Relaxed surfaces of MgZnHg2Te4 (I-42m)

Miller indices refer to the conventional cell with roughly a = 6.4 Å, c = 12.7 Å. A slab's termination, or an adsorbate's site, needn't be the most stable one. Unless it was free, the lattice is the bulk crystal's, which may come from another functional.

A (001) slab with Hg2Te4 beyond the crystal's formula (Hg10Mg4Te20Zn4), relaxed in r2SCAN+rVV10:
38
Lattice="6.4161 0 0 0 12.8321 0 0 0 30.3454" pbc="T T F"
Te 4.172 2.216 7.347
Te 2.237 4.202 7.355
Hg 6.41 3.212 8.879
Hg 3.559 0.45 9.505
Hg 2.864 5.974 9.503
Te 1.363 8.115 10.23
Te 5.067 11.152 10.248
Te 1.365 1.564 10.744
Te 5.035 4.834 10.758
Mg 3.212 9.632 11.752
Zn 0.142 6.654 12.031
Mg 3.187 3.2 12.143
Zn 6.275 12.6 12.072
Te 4.821 8.029 13.445
Te 1.581 4.995 13.528
Te 1.629 11.242 13.47
Te 4.804 1.426 13.55
Hg 6.353 3.256 15.003
Hg 0.088 9.569 15.091
Hg 3.296 6.471 15.254
Hg 3.145 12.784 15.343
Te 1.596 1.782 16.795
Te 4.789 11.046 16.818
Te 4.837 4.799 16.876
Te 1.613 8.011 16.9
Mg 6.395 0.008 18.202
Zn 3.067 3.441 18.274
Zn 3.35 9.386 18.314
Mg 0.004 6.408 18.593
Te 4.573 1.644 19.602
Te 1.826 11.207 19.587
Te 1.859 4.889 20.097
Te 4.571 7.925 20.115
Hg 0.351 2.758 20.841
Hg 6.072 10.066 20.842
Hg 3.202 12.828 21.466
Te 0.964 0.992 22.998
Te 5.445 11.838 22.991

A (001) slab with Hg2Te4 beyond the crystal's formula (Hg4MgTe8Zn), relaxed in r2SCAN+rVV10:
14
Lattice="6.4161 0 0 0 6.4161 0 0 0 24.0094" pbc="T T F"
Te 2.221 2.221 7.185
Te 4.195 4.195 7.185
Hg 3.208 0 8.797
Hg 0 3.208 8.797
Te 4.907 1.509 10.504
Te 1.509 4.907 10.504
Zn 0 0 12.005
Mg 3.208 3.208 12.005
Te 1.509 1.509 13.506
Te 4.907 4.907 13.506
Hg 3.208 0 15.213
Hg 0 3.208 15.213
Te 4.195 2.221 16.824
Te 2.221 4.195 16.824

A (001) slab with Hg2Te4Zn2 beyond the crystal's formula (Hg10Mg4Te20Zn6), relaxed in r2SCAN+rVV10:
40
Lattice="6.4161 0 0 0 12.8321 0 0 0 33.328" pbc="T T F"
Hg 3.208 0 8.683
Te 1.397 1.898 8.836
Te 5.019 10.935 8.836
Mg 0 0 10.403
Zn 2.713 2.871 10.9
Zn 3.703 9.961 10.9
Te 1.485 4.972 11.64
Te 4.932 7.86 11.64
Te 4.765 1.698 11.926
Te 1.652 11.134 11.926
Hg 3.208 6.416 13.321
Hg 0.132 3.47 13.529
Hg 6.284 9.363 13.529
Hg 3.208 0 13.616
Te 1.495 1.592 15.164
Te 4.812 4.929 15.176
Te 1.604 7.903 15.176
Te 4.921 11.241 15.164
Zn 0 0 16.674
Mg 3.21 3.208 16.664
Zn 0 6.416 16.654
Mg 3.206 9.624 16.664
Te 4.812 1.487 18.152
Te 1.495 4.825 18.164
Te 4.921 8.008 18.164
Te 1.604 11.345 18.152
Hg 3.208 6.416 19.712
Hg 0.132 2.947 19.799
Hg 6.284 9.886 19.799
Hg 3.208 0 20.007
Te 4.765 4.718 21.402
Te 1.652 8.114 21.402
Te 1.485 1.444 21.689
Te 4.932 11.388 21.689
Zn 2.713 3.545 22.428
Zn 3.703 9.287 22.428
Mg 0 6.416 22.925
Te 1.397 4.519 24.492
Te 5.019 8.314 24.492
Hg 3.208 6.416 24.645
